Relaxed surfaces of ThOPdTe (P4/nmm)

Miller indices refer to the conventional cell with roughly a = 4.1 Å, c = 9.2 Å. A slab's termination, or an adsorbate's site, needn't be the most stable one. Unless it was free, the lattice is the bulk crystal's, which may come from another functional.

A (001) slab (8 O, 8 Pd, 8 Te and 8 Th atoms), relaxed in r2SCAN:
32
Lattice="5.8574 0 0 0 5.8574 0 0 0 33.6654" pbc="T T F"
Te 5.014 0 8.924
Te 0.844 2.929 8.924
Pd 2.929 1.464 8.975
Pd 2.929 4.393 8.975
Th 1.51 0 11.047
Th 4.348 2.929 11.047
O 0 1.464 12.31
O 2.929 1.464 12.31
O 0 4.393 12.31
O 2.929 4.393 12.31
Th 4.424 0 13.629
Th 1.434 2.929 13.629
Te 1.501 0 15.056
Te 4.357 2.929 15.056
Pd 0 1.464 16.768
Pd 0 4.393 16.768
Pd 2.929 1.464 16.897
Pd 2.929 4.393 16.897
Te 4.429 0 18.61
Te 1.428 2.929 18.61
Th 1.495 0 20.036
Th 4.362 2.929 20.036
O 0 1.464 21.355
O 2.929 1.464 21.355
O 0 4.393 21.355
O 2.929 4.393 21.355
Th 4.438 0 22.619
Th 1.419 2.929 22.619
Te 2.085 0 24.742
Pd 0 1.464 24.69
Te 3.773 2.929 24.742
Pd 0 4.393 24.69

A (001) slab (4 O, 4 Pd, 4 Te and 4 Th atoms), relaxed in r2SCAN with the first 7 atoms held:
16
Lattice="4.1418 0 0 0 4.1418 0 0 0 31.8906" pbc="T T F"
O 3.106 1.035 12.321
O 1.035 3.106 12.321
Th 3.106 3.106 13.617
Te 1.035 1.035 15.058
Pd 3.106 1.035 16.833
Pd 1.035 3.106 16.833
Te 3.106 3.106 18.607
Pd 3.106 1.035 8.06
Pd 1.035 3.106 8.06
Te 3.106 3.106 9.604
Th 1.035 1.035 11.028
Th 1.035 1.035 20.053
O 3.106 1.035 21.336
O 1.035 3.106 21.336
Th 3.106 3.106 22.612
Te 1.035 1.035 24.199

A (112) slab (10 O, 10 Pd, 10 Te and 10 Th atoms), relaxed in r2SCAN:
40
Lattice="5.8574 0 0 0 10.7572 0 0 0 26.4908" pbc="T T F"
Te 2.929 1.644 7.318
Te 2.929 6.179 7.46
Th 0 0.006 7.875
O 1.303 9.024 8.381
O 4.555 9.024 8.381
Pd 1.567 4.286 8.762
Pd 4.29 4.286 8.762
Th 0 7.067 8.819
Pd 1.516 1.54 9.643
Pd 4.342 1.54 9.643
Th 2.929 9.251 9.935
O 1.435 7.344 10.671
O 4.423 7.344 10.671
Te 0 3.858 10.752
Te 0 10.661 11.133
Th 2.929 5.585 11.264
Th 0 7.762 12.586
Te 2.929 2.893 13.136
Pd 1.48 0.595 13.245
Pd 4.378 0.595 13.245
O 1.447 5.973 13.245
O 4.41 5.973 13.245
Te 2.929 9.054 13.355
Th 0 4.184 13.905
Th 2.929 6.361 15.227
Te 0 1.285 15.358
Te 0 8.089 15.739
O 1.435 4.602 15.82
O 4.423 4.602 15.82
Th 2.929 2.695 16.556
Pd 1.516 10.406 16.848
Pd 4.342 10.406 16.848
Th 0 4.879 17.672
Pd 1.567 7.66 17.729
Pd 4.29 7.66 17.729
O 1.303 2.923 18.109
O 4.555 2.923 18.109
Th 0 1.183 18.615
Te 2.929 5.767 19.03
Te 2.929 10.303 19.173

A (102) slab (8 O, 8 Pd, 8 Te and 8 Th atoms), relaxed in r2SCAN with the first 16 atoms held:
32
Lattice="4.1418 0 0 0 12.2485 0 0 0 26.2984" pbc="T T F"
Pd 3.106 2.623 10.861
O 3.106 8.747 10.861
Te 3.106 12.164 11.186
Th 3.106 6.392 11.51
Th 1.035 9.702 11.738
Te 1.035 3.93 12.061
Pd 1.035 1.222 12.386
O 1.035 7.347 12.386
O 3.106 5.946 13.912
Pd 3.106 12.07 13.912
Te 3.106 9.363 14.237
Th 3.106 3.591 14.561
Th 1.035 6.901 14.789
Te 1.035 1.129 15.112
O 1.035 4.546 15.437
Pd 1.035 10.67 15.437
Te 3.106 2.469 7.517
O 3.106 11.293 7.939
Te 1.035 6.718 8.509
Th 3.106 9.23 8.628
Th 1.035 0.258 8.693
Pd 1.035 3.17 9.064
Pd 3.106 5.053 9.189
O 1.035 10.047 9.358
O 3.106 3.245 16.94
Pd 1.035 8.24 17.109
Pd 3.106 10.123 17.234
Th 3.106 0.786 17.605
Th 1.035 4.063 17.671
Te 3.106 6.575 17.789
O 1.035 1.999 18.36
Te 1.035 10.824 18.782
